Relaxed structures from a DFT study of these cases:
- a 2-atom Fe cluster on monolayer MoS2
- a single Fe adatom on monolayer MoS2
- a 3-atom Fe cluster on monolayer MoS2
- a 4-atom Fe cluster on monolayer MoS2
- a 5-atom Fe cluster on monolayer MoS2
- a 6-atom Fe cluster on monolayer MoS2

They can include metastable forms and reference structures, such as a clean host or a free molecule. Learned potentials proposed many of the starting structures, and made any amorphous part.

A slab (Fe3Mo16S32, net moment 8 μB), relaxed in rev-vdW-DF2:
51
Lattice="12.6803 0 0 6.3402 10.9815 0 0 0 21.5842" pbc="T T F"
S 4.749 0.879 1.944
S 6.368 3.684 1.944
S 1.579 0.926 2.016
S 7.939 0.907 1.956
S 11.107 0.905 1.981
S 3.164 3.664 1.986
S 9.519 3.671 1.961
S 12.682 3.666 1.987
S 4.743 6.406 2.016
S 7.909 6.419 1.994
S 11.085 6.412 1.974
S 14.261 6.402 1.987
S 12.676 9.139 1.961
S 15.865 9.146 1.981
S 6.33 9.157 2.011
S 9.491 9.159 1.994
Mo 4.808 2.715 3.489
Mo 7.935 2.744 3.519
Mo 11.085 2.736 3.535
Mo 9.503 5.493 3.543
Mo 11.09 8.241 3.543
Mo 14.268 8.25 3.535
Mo 12.686 10.973 3.519
Mo 15.853 10.98 3.545
Mo 3.18 0.01 3.562
Mo 12.669 0.009 3.577
Mo 14.257 2.762 3.554
Mo 6.336 5.478 3.562
Mo 12.671 5.496 3.551
Mo 15.832 5.489 3.554
Mo 7.916 8.242 3.571
Mo 17.423 8.241 3.577
S 4.789 0.91 5.096
S 7.922 0.917 5.091
S 11.078 0.924 5.127
S 6.361 3.633 5.096
S 9.5 3.656 5.102
S 7.924 6.398 5.124
S 11.075 6.418 5.113
S 6.334 9.155 5.144
S 9.517 9.156 5.124
S 12.68 9.162 5.102
S 15.834 9.162 5.127
S 1.588 0.93 5.187
S 3.33 3.568 5.154
S 12.623 3.687 5.165
S 4.744 6.396 5.187
S 14.214 6.443 5.165
Fe 14.339 2.999 6.314
Fe 15.668 5.301 6.314
Fe 14.181 4.625 7.873

A slab (Fe4Mo16S32, net moment 12 μB), relaxed in r2SCAN+rVV10:
52
Lattice="12.6896 0 0 6.3448 10.9895 0 0 0 21.6" pbc="T T F"
S 1.597 0.908 1.993
S 4.769 0.903 2.01
S 7.904 0.931 1.99
S 11.12 0.926 1.97
S 3.174 3.646 1.985
S 6.337 3.676 2.006
S 9.507 3.671 1.993
S 12.692 3.665 1.981
S 4.75 6.405 2.006
S 7.92 6.406 2.003
S 11.087 6.412 1.995
S 14.261 6.413 1.995
S 9.531 9.149 2.007
S 12.704 9.147 2.033
S 6.362 9.164 1.977
S 15.846 9.166 1.999
Mo 0.001 0.001 3.539
Mo 9.515 0.045 3.521
Mo 1.586 2.742 3.544
Mo 11.105 2.753 3.534
Mo 12.668 5.495 3.539
Mo 15.834 5.476 3.532
Mo 4.773 8.266 3.526
Mo 6.359 0.007 3.575
Mo 4.758 2.741 3.556
Mo 7.924 2.755 3.555
Mo 6.344 5.499 3.572
Mo 9.508 5.493 3.559
Mo 7.933 8.235 3.553
Mo 11.105 8.216 3.564
Mo 14.295 8.213 3.556
Mo 9.521 10.982 3.56
S 1.583 0.915 5.104
S 4.758 0.916 5.118
S 7.943 0.93 5.113
S 11.105 0.934 5.096
S 3.169 3.651 5.099
S 6.34 3.662 5.117
S 9.521 3.66 5.104
S 12.684 3.658 5.093
S 4.716 6.431 5.116
S 7.924 6.411 5.125
S 11.098 6.394 5.12
S 6.346 9.146 5.105
S 9.519 9.15 5.113
S 14.279 6.327 5.179
S 12.705 9.146 5.165
S 15.936 9.274 5.162
Fe 14.467 8.149 6.36
Fe 16.54 7.063 7.202
Fe 5.781 8.435 7.299
Fe 16.285 9.282 7.387

A slab (Fe4Mo16S32, net moment 12 μB), relaxed in r2SCAN+rVV10:
52
Lattice="12.6896 0 0 6.3448 10.9895 0 0 0 21.6" pbc="T T F"
S 1.594 0.888 2.032
S 4.752 0.889 2.033
S 7.928 0.91 2.006
S 11.105 0.909 2.003
S 3.173 3.68 1.958
S 6.352 3.659 1.973
S 9.515 3.658 1.989
S 12.683 3.66 1.971
S 4.761 6.419 1.979
S 7.929 6.416 1.983
S 11.105 6.416 1.984
S 14.273 6.419 1.98
S 6.343 9.165 2.002
S 9.518 9.169 2.027
S 12.691 9.166 2.005
S 15.863 9.168 1.995
Mo 7.931 2.747 3.55
Mo 11.104 2.746 3.545
Mo 1.597 2.764 3.508
Mo 4.747 2.763 3.509
Mo 6.343 5.493 3.534
Mo 9.517 5.496 3.54
Mo 12.691 5.492 3.535
Mo 15.862 5.507 3.533
Mo 14.282 8.244 3.55
Mo 3.174 0 3.588
Mo 9.517 0.002 3.563
Mo 7.908 8.235 3.553
Mo 11.126 8.235 3.554
Mo 17.444 8.244 3.55
Mo 12.706 10.984 3.58
Mo 19.016 10.983 3.577
S 7.946 0.927 5.123
S 11.09 0.929 5.121
S 3.17 3.677 5.081
S 6.325 3.666 5.087
S 9.519 3.67 5.101
S 12.709 3.664 5.087
S 4.759 6.406 5.098
S 7.923 6.393 5.097
S 11.111 6.392 5.098
S 14.275 6.406 5.098
S 6.331 9.144 5.122
S 9.517 9.08 5.137
S 12.705 9.143 5.123
S 15.862 9.152 5.113
S 1.507 0.96 5.241
S 4.833 0.961 5.243
Fe 9.515 10.97 6.339
Fe 3.125 3.617 7.34
Fe 1.98 1.626 7.439
Fe 4.321 1.644 7.448

A slab (Fe4Mo16S32, net moment 10 μB), relaxed in r2SCAN+rVV10:
52
Lattice="12.6896 0 0 6.3448 10.9895 0 0 0 21.6" pbc="T T F"
S 1.598 0.888 1.972
S 4.759 0.904 2.016
S 7.92 0.888 1.972
S 11.103 0.915 1.971
S 3.164 3.653 1.996
S 6.351 3.654 1.996
S 9.533 3.691 1.977
S 12.673 3.691 1.977
S 4.758 6.391 2
S 7.963 6.428 2.006
S 11.104 6.421 2.032
S 14.245 6.428 2.006
S 6.374 9.152 1.973
S 9.524 9.158 2.029
S 12.683 9.158 2.029
S 15.833 9.153 1.972
Mo 4.757 2.734 3.541
Mo 7.969 2.72 3.514
Mo 14.238 2.72 3.514
Mo 11.103 2.751 3.53
Mo 6.398 5.505 3.523
Mo 15.809 5.502 3.524
Mo 17.448 8.275 3.51
Mo 6.347 10.984 3.529
Mo 15.86 10.984 3.529
Mo 3.166 0.006 3.575
Mo 6.352 0.006 3.575
Mo 9.518 5.499 3.58
Mo 12.689 5.499 3.58
Mo 7.93 8.245 3.576
Mo 11.103 8.247 3.591
Mo 14.277 8.245 3.576
S 1.557 0.912 5.102
S 7.96 0.913 5.102
S 11.104 0.913 5.076
S 3.075 3.609 5.116
S 6.442 3.609 5.116
S 9.531 3.641 5.1
S 12.676 3.641 5.101
S 11.103 6.407 5.14
S 4.759 6.51 5.122
S 6.329 9.174 5.098
S 9.508 9.168 5.135
S 12.699 9.168 5.135
S 15.879 9.175 5.098
S 4.759 0.933 5.16
S 7.929 6.414 5.184
S 14.279 6.414 5.182
Fe 3.48 5.322 6.425
Fe 6.043 5.325 6.417
Fe 4.76 3.187 6.49
Fe 4.766 4.712 8.281

A slab (Fe4Mo16S32, net moment 10 μB), relaxed in r2SCAN+rVV10:
52
Lattice="12.6896 0 0 6.3448 10.9895 0 0 0 21.6" pbc="T T F"
S 1.579 0.911 2.012
S 4.729 0.913 1.964
S 7.96 0.913 1.964
S 11.11 0.911 2.012
S 3.16 3.65 1.971
S 9.53 3.65 1.97
S 6.345 3.664 1.964
S 12.69 3.667 2.01
S 4.769 6.429 1.978
S 7.921 6.429 1.978
S 11.107 6.412 2.022
S 14.273 6.412 2.022
S 12.689 9.148 1.992
S 6.345 9.157 2.023
S 9.503 9.156 2.015
S 15.875 9.156 2.016
Mo 6.345 0.039 3.509
Mo 4.756 2.745 3.521
Mo 7.934 2.745 3.52
Mo 3.213 5.477 3.526
Mo 6.345 5.495 3.53
Mo 9.477 5.478 3.525
Mo 11.095 8.261 3.542
Mo 14.284 8.261 3.542
Mo 0 -0.001 3.576
Mo 3.173 0.004 3.566
Mo 9.517 0.004 3.566
Mo 1.589 2.747 3.561
Mo 11.101 2.748 3.56
Mo 12.69 5.481 3.567
Mo 4.761 8.23 3.573
Mo 7.929 8.23 3.573
S 1.591 0.922 5.122
S 4.769 0.937 5.09
S 7.921 0.937 5.089
S 11.098 0.922 5.122
S 3.196 3.654 5.094
S 6.345 3.656 5.072
S 9.493 3.654 5.094
S 12.69 3.653 5.137
S 4.778 6.388 5.106
S 7.913 6.388 5.106
S 6.345 9.151 5.129
S 12.689 9.301 5.148
S 14.375 6.35 5.167
S 11.005 6.35 5.167
S 9.518 9.167 5.173
S 15.86 9.167 5.173
Fe 11.313 8.161 6.346
Fe 14.067 8.162 6.344
Fe 12.691 6.219 6.633
Fe 12.69 7.83 8.273

A slab (Fe4Mo16S32, net moment 10 μB), relaxed in PBEsol:
52
Lattice="12.5632 0 0 6.2816 10.8801 0 0 0 21.3849" pbc="T T F"
S 3.141 3.646 1.94
S 6.296 3.629 1.942
S 12.549 3.629 1.942
S 1.575 0.896 1.962
S 4.707 0.896 1.962
S 7.856 0.91 1.96
S 10.988 0.91 1.96
S 9.423 3.624 1.966
S 7.853 6.343 1.963
S 10.991 6.343 1.963
S 4.719 6.359 1.956
S 14.126 6.359 1.956
S 9.422 9.04 1.954
S 6.284 9.067 1.964
S 12.561 9.067 1.964
S 15.704 9.07 1.969
Mo 6.295 0.002 3.522
Mo 9.422 0.005 3.525
Mo 12.55 0.002 3.523
Mo 4.715 2.737 3.484
Mo 7.85 2.717 3.522
Mo 10.995 2.717 3.523
Mo 14.13 2.737 3.484
Mo 6.281 5.433 3.517
Mo 9.422 5.436 3.524
Mo 12.564 5.434 3.517
Mo 15.704 5.462 3.508
Mo 4.715 8.164 3.526
Mo 7.848 8.154 3.525
Mo 10.997 8.154 3.525
Mo 14.13 8.163 3.527
Mo 9.422 10.841 3.479
S 3.141 3.636 5.048
S 1.535 0.938 5.131
S 4.747 0.938 5.13
S 7.855 0.909 5.086
S 10.989 0.908 5.086
S 6.266 3.619 5.076
S 9.422 3.623 5.079
S 12.579 3.619 5.077
S 4.712 6.349 5.076
S 7.846 6.336 5.079
S 10.999 6.336 5.079
S 14.133 6.349 5.076
S 9.422 9.015 5.13
S 6.283 9.073 5.086
S 12.562 9.073 5.086
S 15.704 9.069 5.081
Fe 9.423 10.876 6.141
Fe 3.143 3.388 7.236
Fe 1.927 1.556 7.298
Fe 4.358 1.554 7.297

A slab (Fe4Mo16S32, net moment 11.8 μB), relaxed in rev-vdW-DF2:
52
Lattice="12.6803 0 0 6.3402 10.9815 0 0 0 21.5842" pbc="T T F"
S 3.17 3.671 1.948
S 1.591 0.894 2.002
S 4.749 0.893 2.002
S 7.925 0.912 1.984
S 11.095 0.912 1.983
S 6.349 3.66 1.962
S 9.51 3.661 1.978
S 12.672 3.66 1.961
S 4.758 6.412 1.972
S 7.926 6.411 1.978
S 11.095 6.411 1.978
S 14.262 6.411 1.972
S 6.338 9.152 1.986
S 9.511 9.164 2.012
S 12.682 9.153 1.987
S 15.851 9.153 1.983
Mo 7.926 2.745 3.545
Mo 11.095 2.745 3.544
Mo 1.59 2.756 3.513
Mo 4.75 2.755 3.513
Mo 6.338 5.488 3.54
Mo 9.51 5.493 3.547
Mo 12.682 5.488 3.541
Mo 15.85 5.498 3.536
Mo 3.17 0.007 3.571
Mo 9.51 0 3.554
Mo 7.907 8.234 3.555
Mo 11.113 8.234 3.555
Mo 14.269 8.236 3.551
Mo 17.432 8.236 3.552
Mo 12.695 10.974 3.564
Mo 19.005 10.973 3.563
S 7.938 0.923 5.125
S 11.083 0.923 5.125
S 3.17 3.665 5.097
S 6.326 3.659 5.104
S 9.511 3.663 5.114
S 12.694 3.659 5.104
S 4.753 6.399 5.114
S 7.918 6.394 5.115
S 11.102 6.394 5.115
S 14.267 6.4 5.114
S 6.33 9.144 5.131
S 12.691 9.144 5.131
S 15.85 9.148 5.122
S 1.513 0.958 5.212
S 4.826 0.959 5.214
S 9.51 9.089 5.169
Fe 3.17 0.021 6.296
Fe 1.96 1.612 7.432
Fe 4.366 1.617 7.437
Fe 3.157 3.518 7.355

A slab (Fe4Mo16S32, net moment 10 μB), relaxed in PBEsol:
52
Lattice="12.5632 0 0 6.2816 10.8801 0 0 0 21.3849" pbc="T T F"
S 1.59 0.875 1.925
S 7.832 0.875 1.925
S 10.993 0.904 1.916
S 9.434 3.66 1.93
S 12.551 3.66 1.93
S 6.316 9.058 1.928
S 15.669 9.059 1.929
S 4.711 0.91 1.988
S 3.142 3.629 1.957
S 6.28 3.629 1.957
S 4.711 6.325 1.954
S 7.86 6.351 1.985
S 10.993 6.358 1.997
S 14.126 6.351 1.985
S 9.431 9.064 1.996
S 12.555 9.064 1.996
Mo 3.134 0.008 3.542
Mo 6.289 0.008 3.543
Mo 4.711 2.732 3.514
Mo 7.892 2.69 3.468
Mo 10.993 2.721 3.478
Mo 14.094 2.69 3.468
Mo 6.285 5.437 3.506
Mo 9.421 5.438 3.546
Mo 12.565 5.438 3.546
Mo 15.7 5.437 3.505
Mo 7.847 8.163 3.544
Mo 14.139 8.163 3.545
Mo 17.275 8.2 3.467
Mo 6.283 10.877 3.48
Mo 15.702 10.877 3.48
Mo 10.993 8.163 3.562
S 10.993 0.907 5.031
S 1.534 0.904 5.062
S 4.711 0.938 5.133
S 7.888 0.904 5.062
S 3.008 3.554 5.095
S 6.414 3.554 5.096
S 9.44 3.596 5.059
S 12.545 3.596 5.059
S 10.993 6.339 5.111
S 4.711 6.496 5.116
S 6.262 9.092 5.058
S 9.412 9.076 5.108
S 12.574 9.076 5.108
S 15.723 9.092 5.059
S 7.83 6.338 5.158
S 14.155 6.338 5.158
Fe 3.367 5.298 6.222
Fe 6.056 5.298 6.221
Fe 4.711 3.22 6.376
Fe 4.711 4.957 8.028

A slab (Fe4Mo16S32, net moment 10 μB), relaxed in rev-vdW-DF2:
52
Lattice="12.6803 0 0 6.3402 10.9815 0 0 0 21.5842" pbc="T T F"
S 1.603 0.892 1.949
S 7.908 0.892 1.949
S 11.095 0.916 1.941
S 6.372 9.144 1.949
S 15.819 9.145 1.949
S 4.755 0.921 2.007
S 3.172 3.662 1.989
S 6.339 3.662 1.989
S 9.52 3.688 1.958
S 12.671 3.688 1.958
S 4.755 6.385 1.98
S 7.931 6.408 2.007
S 11.095 6.414 2.017
S 14.259 6.408 2.006
S 9.519 9.147 2.012
S 12.672 9.147 2.012
Mo 7.964 2.716 3.51
Mo 11.095 2.747 3.517
Mo 14.227 2.716 3.51
Mo 6.344 5.491 3.543
Mo 15.846 5.491 3.543
Mo 17.436 8.278 3.498
Mo 6.343 10.979 3.511
Mo 15.848 10.979 3.512
Mo 3.163 0.005 3.568
Mo 6.347 0.005 3.568
Mo 4.755 2.754 3.554
Mo 9.51 5.487 3.576
Mo 12.681 5.487 3.576
Mo 7.921 8.241 3.572
Mo 11.095 8.238 3.589
Mo 14.269 8.241 3.572
S 1.552 0.906 5.104
S 7.958 0.906 5.104
S 11.096 0.912 5.074
S 3.05 3.591 5.149
S 9.529 3.634 5.105
S 12.662 3.634 5.105
S 11.095 6.398 5.149
S 6.324 9.177 5.098
S 9.501 9.161 5.144
S 12.69 9.16 5.144
S 15.866 9.177 5.098
S 4.755 0.931 5.163
S 6.46 3.591 5.15
S 7.912 6.404 5.198
S 14.278 6.404 5.198
S 4.755 6.554 5.156
Fe 3.395 5.365 6.3
Fe 6.115 5.365 6.3
Fe 4.755 3.314 6.515
Fe 4.753 5.046 8.149

A slab (Fe5Mo16S32, net moment 14 μB), relaxed in r2SCAN+rVV10:
53
Lattice="12.6896 0 0 6.3448 10.9895 0 0 0 21.6" pbc="T T F"
S 3.166 3.668 1.939
S 1.583 0.88 1.991
S 4.76 0.879 1.975
S 7.932 0.917 2.004
S 11.101 0.913 2.005
S 6.379 3.679 1.978
S 9.509 3.662 2.006
S 12.654 3.676 1.987
S 4.79 6.435 1.99
S 7.942 6.417 2.014
S 11.103 6.411 2.016
S 14.246 6.432 1.982
S 9.516 9.148 2.013
S 6.342 9.159 2.014
S 12.69 9.164 2.004
S 15.863 9.157 2.005
Mo 4.792 2.727 3.473
Mo 14.246 2.732 3.482
Mo 15.861 5.531 3.479
Mo 6.348 0.005 3.557
Mo 12.681 -0.001 3.566
Mo 7.929 2.741 3.561
Mo 11.084 2.743 3.556
Mo 6.354 5.495 3.564
Mo 9.517 5.489 3.57
Mo 12.696 5.491 3.564
Mo 7.928 8.244 3.574
Mo 11.108 8.246 3.569
Mo 14.268 8.255 3.553
Mo 17.445 8.251 3.569
Mo 9.523 10.98 3.565
Mo 15.861 10.988 3.56
S 3.199 3.651 4.948
S 4.751 0.927 5.137
S 7.933 0.913 5.116
S 11.095 0.914 5.119
S 6.33 3.667 5.14
S 9.51 3.657 5.124
S 7.937 6.411 5.124
S 11.107 6.411 5.129
S 6.341 9.163 5.129
S 9.521 9.152 5.125
S 12.692 9.167 5.124
S 15.855 9.164 5.119
S 1.596 0.905 5.155
S 12.689 3.659 5.165
S 4.772 6.408 5.156
S 14.278 6.412 5.164
Fe 1.812 2.856 6.389
Fe 3.196 5.252 6.388
Fe 4.409 2.948 6.608
Fe 13.698 4.921 7.132
Fe 2.887 3.828 8.242

A slab (Fe5Mo16S32, net moment 16 μB), relaxed in r2SCAN+rVV10:
53
Lattice="12.6896 0 0 6.3448 10.9895 0 0 0 21.6" pbc="T T F"
S 1.595 0.927 2.014
S 4.753 0.926 2.008
S 7.934 0.904 1.979
S 11.11 0.872 1.954
S 3.16 3.661 2.037
S 6.312 3.672 2.013
S 9.487 3.673 1.964
S 12.71 3.672 1.965
S 4.77 6.395 2.031
S 7.927 6.403 2.03
S 11.089 6.436 1.961
S 14.32 6.427 1.977
S 6.36 9.136 2.006
S 9.5 9.177 1.997
S 12.699 9.169 1.978
S 15.879 9.156 1.999
Mo 6.35 -0.001 3.545
Mo 7.904 2.73 3.533
Mo 11.09 2.721 3.468
Mo 9.545 5.494 3.53
Mo 12.693 5.541 3.495
Mo 11.099 8.266 3.526
Mo 14.282 8.251 3.543
Mo 6.351 10.984 3.537
Mo 3.179 0.007 3.567
Mo 9.522 0.001 3.55
Mo 4.749 2.734 3.579
Mo 14.251 2.744 3.562
Mo 6.351 5.479 3.597
Mo 15.857 5.502 3.582
Mo 4.766 8.238 3.569
Mo 7.947 8.241 3.576
S 4.77 0.901 5.126
S 7.933 0.91 5.106
S 11.13 0.937 5.093
S 9.513 3.549 5.104
S 6.347 3.639 5.132
S 12.569 3.761 5.1
S 4.761 6.416 5.138
S 11.152 6.445 5.113
S 14.261 6.427 5.103
S 6.349 9.16 5.115
S 9.534 9.161 5.12
S 12.692 9.164 5.096
S 15.86 9.164 5.111
S 1.561 0.881 5.194
S 3.153 3.662 5.174
S 7.978 6.394 5.163
Fe 13.95 2.75 6.465
Fe 9.809 5.375 6.507
Fe 11.972 4.164 7.248
Fe 11.902 1.802 7.251
Fe 9.877 3.122 7.361

A slab (Fe5Mo16S32, net moment 16 μB), relaxed in r2SCAN+rVV10:
53
Lattice="12.6896 0 0 6.3448 10.9895 0 0 0 21.6" pbc="T T F"
S 1.58 0.913 1.973
S 4.772 0.921 1.983
S 7.952 0.928 2.021
S 11.089 0.909 2.022
S 3.174 3.671 1.984
S 6.355 3.666 1.998
S 9.508 3.66 2.006
S 12.684 3.664 1.987
S 4.759 6.414 1.995
S 7.931 6.405 1.993
S 11.1 6.404 1.99
S 14.278 6.412 1.981
S 6.342 9.15 1.993
S 9.512 9.149 1.974
S 12.688 9.149 1.976
S 15.868 9.181 2.033
Mo 1.588 2.745 3.538
Mo 4.764 2.767 3.539
Mo 12.694 5.497 3.543
Mo 15.861 5.5 3.547
Mo 7.934 8.237 3.546
Mo 11.094 8.243 3.541
Mo 14.258 8.236 3.536
Mo 6.362 10.972 3.544
Mo 9.507 10.978 3.522
Mo 12.714 10.968 3.522
Mo 9.501 0.014 3.58
Mo 7.923 2.758 3.578
Mo 11.098 2.767 3.554
Mo 6.346 5.498 3.554
Mo 9.514 5.496 3.554
Mo 4.775 8.231 3.562
S 1.602 0.913 5.094
S 4.758 0.899 5.06
S 11.165 0.948 5.129
S 3.168 3.664 5.098
S 6.331 3.678 5.121
S 9.521 3.675 5.125
S 12.701 3.672 5.099
S 4.76 6.4 5.115
S 7.933 6.413 5.11
S 11.105 6.414 5.104
S 14.268 6.415 5.105
S 12.675 9.14 5.125
S 6.36 9.152 5.112
S 9.517 9.161 5.1
S 15.867 9.076 5.214
S 7.845 0.961 5.282
Fe 9.534 0.026 6.362
Fe 5.199 0.269 7.258
Fe 14.985 9.138 7.41
Fe 12.664 9.225 7.409
Fe 7.535 0.254 7.583

A slab (Fe5Mo16S32, net moment 12 μB), relaxed in r2SCAN+rVV10:
53
Lattice="12.6896 0 0 6.3448 10.9895 0 0 0 21.6" pbc="T T F"
S 1.569 0.91 1.982
S 4.76 0.915 1.964
S 7.96 0.948 1.974
S 11.089 0.938 1.99
S 3.168 3.68 1.982
S 6.377 3.686 2.002
S 9.52 3.671 2.037
S 12.66 3.68 2.011
S 4.785 6.418 1.982
S 7.938 6.406 2.031
S 11.097 6.404 2.036
S 14.25 6.411 1.989
S 6.351 9.131 1.983
S 9.513 9.119 2.002
S 12.676 9.117 1.973
S 15.861 9.159 1.989
Mo 9.516 0.005 3.545
Mo 4.785 2.767 3.503
Mo 14.25 2.763 3.517
Mo 15.873 5.533 3.522
Mo 4.761 8.24 3.547
Mo 14.271 8.24 3.544
Mo 9.514 10.957 3.503
Mo 12.725 10.969 3.488
Mo 19.007 10.961 3.522
Mo 7.931 2.749 3.582
Mo 11.104 2.749 3.586
Mo 6.341 5.502 3.576
Mo 9.517 5.495 3.598
Mo 12.688 5.493 3.586
Mo 7.924 8.242 3.576
Mo 11.102 8.241 3.581
S 1.537 0.889 5.094
S 4.837 0.871 5.068
S 7.919 0.893 5.102
S 11.1 0.894 5.109
S 3.172 3.72 5.097
S 9.516 3.655 5.146
S 4.749 6.426 5.114
S 7.921 6.416 5.142
S 11.11 6.416 5.145
S 14.293 6.424 5.108
S 6.327 9.159 5.114
S 12.703 9.179 5.102
S 15.86 9.159 5.093
S 6.331 3.657 5.176
S 12.71 3.652 5.17
S 9.516 9.173 5.176
Fe 3.201 0.22 6.382
Fe 4.582 2.614 6.381
Fe 1.98 2.52 6.475
Fe 5.264 0.625 7.346
Fe 3.307 1.752 8.214

A slab (Fe5Mo16S32, net moment 14 μB), relaxed in r2SCAN+rVV10:
53
Lattice="12.6896 0 0 6.3448 10.9895 0 0 0 21.6" pbc="T T F"
S 3.171 3.664 1.94
S 1.587 0.879 1.987
S 4.761 0.887 1.987
S 7.934 0.914 2.002
S 11.099 0.914 2.001
S 6.371 3.676 1.987
S 9.507 3.662 2.005
S 12.656 3.678 1.982
S 4.791 6.428 1.987
S 7.94 6.413 2.011
S 11.101 6.412 2.014
S 14.246 6.432 1.982
S 9.52 9.148 2.01
S 6.343 9.159 2.007
S 12.684 9.168 2.005
S 15.861 9.163 2
Mo 4.788 2.73 3.494
Mo 14.246 2.729 3.477
Mo 15.863 5.53 3.476
Mo 6.354 0.008 3.559
Mo 9.518 0 3.561
Mo 7.929 2.736 3.558
Mo 11.086 2.744 3.552
Mo 6.356 5.498 3.568
Mo 9.517 5.489 3.57
Mo 12.695 5.492 3.565
Mo 7.929 8.243 3.569
Mo 11.108 8.245 3.571
Mo 14.27 8.258 3.551
Mo 17.445 8.25 3.559
Mo 9.52 10.978 3.567
Mo 19.026 10.988 3.56
S 3.181 3.658 4.951
S 7.936 0.913 5.122
S 11.099 0.916 5.116
S 9.511 3.655 5.122
S 7.94 6.415 5.126
S 11.105 6.409 5.131
S 9.518 9.148 5.126
S 6.338 9.162 5.122
S 12.694 9.167 5.122
S 15.86 9.162 5.115
S 1.588 0.903 5.156
S 4.749 0.91 5.158
S 6.345 3.674 5.159
S 12.69 3.657 5.159
S 4.77 6.415 5.156
S 14.282 6.414 5.159
Fe 1.802 2.849 6.376
Fe 3.191 5.256 6.378
Fe 4.495 2.9 6.483
Fe 13.734 4.886 7.199
Fe 2.969 3.78 8.183

A slab (Fe5Mo16S32, net moment 14 μB), relaxed in r2SCAN+rVV10:
53
Lattice="12.6896 0 0 6.3448 10.9895 0 0 0 21.6" pbc="T T F"
S 1.555 0.941 1.947
S 4.733 0.935 1.894
S 7.956 0.926 1.914
S 9.521 3.637 1.913
S 6.326 3.675 1.933
S 7.901 6.423 1.894
S 11.098 6.413 1.926
S 6.307 9.172 1.947
S 9.497 9.17 1.907
S 12.685 9.162 1.926
S 11.09 0.923 1.973
S 3.147 3.657 1.965
S 12.694 3.66 1.987
S 4.752 6.436 1.966
S 14.285 6.406 1.982
S 15.866 9.156 1.987
Mo 6.336 0.046 3.438
Mo 9.473 5.479 3.437
Mo 7.926 8.274 3.446
Mo 9.487 10.978 3.446
Mo 9.498 0.01 3.525
Mo 12.684 0.003 3.519
Mo 1.588 2.742 3.548
Mo 4.746 2.743 3.49
Mo 7.923 2.752 3.478
Mo 11.085 2.759 3.524
Mo 3.194 5.483 3.519
Mo 6.343 5.509 3.492
Mo 12.686 5.495 3.508
Mo 4.763 8.244 3.548
Mo 14.273 8.245 3.508
Mo 11.053 8.271 3.453
S 4.73 0.875 5.021
S 7.898 0.941 5.041
S 6.341 3.665 5.038
S 9.48 3.679 5.041
S 10.988 6.386 5
S 7.955 6.456 5.022
S 12.652 9.271 5
S 1.615 0.836 5.08
S 11.091 0.923 5.072
S 3.195 3.646 5.082
S 12.669 3.679 5.121
S 4.785 6.401 5.082
S 6.429 9.173 5.081
S 15.838 9.168 5.123
S 14.348 6.368 5.167
Fe 9.274 9.295 5.541
Fe 11.306 8.126 6.262
Fe 12.574 5.953 6.487
Fe 13.826 8.116 6.482
S 9.928 8.916 7.746
Fe 12.063 7.695 8.304

A slab (Fe5Mo16S32, net moment 12 μB), relaxed in PBEsol:
53
Lattice="12.5632 0 0 6.2816 10.8801 0 0 0 21.3849" pbc="T T F"
S 4.7 0.907 1.949
S 7.854 0.893 1.938
S 6.262 3.632 1.948
S 10.96 6.365 1.939
S 14.164 6.368 1.911
S 12.556 9.07 1.938
S 15.717 9.076 1.947
S 1.569 0.901 1.958
S 10.994 0.902 1.976
S 3.136 3.626 1.956
S 9.43 3.634 1.983
S 12.56 3.614 1.967
S 4.731 6.342 1.954
S 7.866 6.337 1.989
S 6.3 9.057 1.959
S 9.414 9.071 1.96
Mo 12.577 5.49 3.449
Mo 3.145 0.007 3.521
Mo 6.276 -0.001 3.502
Mo 1.577 2.703 3.492
Mo 4.705 2.707 3.511
Mo 7.818 2.703 3.494
Mo 10.989 2.707 3.534
Mo 6.28 5.419 3.53
Mo 9.45 5.446 3.522
Mo 15.701 5.453 3.503
Mo 4.719 8.157 3.511
Mo 7.869 8.165 3.531
Mo 10.987 8.174 3.51
Mo 14.137 8.167 3.493
Mo 6.293 10.869 3.52
Mo 15.691 10.872 3.521
S 14.136 6.359 5.045
S 10.999 0.842 5.102
S 4.711 0.905 5.077
S 7.828 0.897 5.067
S 9.343 3.534 5.137
S 3.146 3.645 5.122
S 6.27 3.608 5.078
S 12.551 3.774 5.097
S 4.704 6.348 5.07
S 7.844 6.346 5.133
S 6.283 9.054 5.078
S 9.434 9.075 5.087
S 12.57 9.076 5.057
S 15.698 9.051 5.065
S 1.561 0.876 5.166
S 11.085 6.393 5.163
Fe 13.993 2.741 6.152
Fe 9.537 5.381 6.168
Fe 11.735 2.313 6.619
Fe 11.689 4.635 6.945
Fe 9.841 3.46 7.383

A slab (Fe5Mo16S32, net moment 14 μB), relaxed in rev-vdW-DF2:
53
Lattice="12.6803 0 0 6.3402 10.9815 0 0 0 21.5842" pbc="T T F"
S 11.062 6.422 1.948
S 14.31 6.428 1.945
S 1.586 0.919 1.991
S 4.751 0.926 1.983
S 7.929 0.903 1.963
S 11.106 0.885 1.963
S 3.161 3.656 2.013
S 6.303 3.667 1.996
S 9.483 3.681 1.967
S 12.706 3.659 1.952
S 4.773 6.397 2.007
S 7.932 6.391 2.028
S 6.356 9.13 1.994
S 9.491 9.161 1.974
S 12.686 9.159 1.959
S 15.871 9.156 1.981
Mo 3.179 0.003 3.548
Mo 6.34 0 3.538
Mo 9.512 0.004 3.545
Mo 7.891 2.732 3.529
Mo 11.087 2.743 3.482
Mo 12.686 5.537 3.473
Mo 14.274 8.245 3.534
Mo 11.085 8.254 3.52
Mo 4.738 2.729 3.575
Mo 14.254 2.736 3.551
Mo 6.342 5.471 3.59
Mo 9.542 5.486 3.56
Mo 15.846 5.499 3.562
Mo 4.764 8.233 3.564
Mo 7.946 8.238 3.571
Mo 6.35 10.97 3.551
S 4.759 0.898 5.129
S 7.916 0.904 5.112
S 11.128 0.945 5.113
S 9.475 3.545 5.144
S 6.334 3.637 5.139
S 12.577 3.774 5.101
S 4.75 6.407 5.138
S 14.252 6.416 5.092
S 6.347 9.144 5.131
S 9.532 9.156 5.127
S 12.682 9.155 5.096
S 15.847 9.157 5.116
S 1.575 0.859 5.198
S 3.143 3.672 5.191
S 7.952 6.389 5.192
S 11.181 6.455 5.157
Fe 13.989 2.738 6.284
Fe 9.715 5.384 6.332
Fe 12.029 1.976 7.221
Fe 11.893 4.331 7.178
Fe 9.928 3.34 7.412
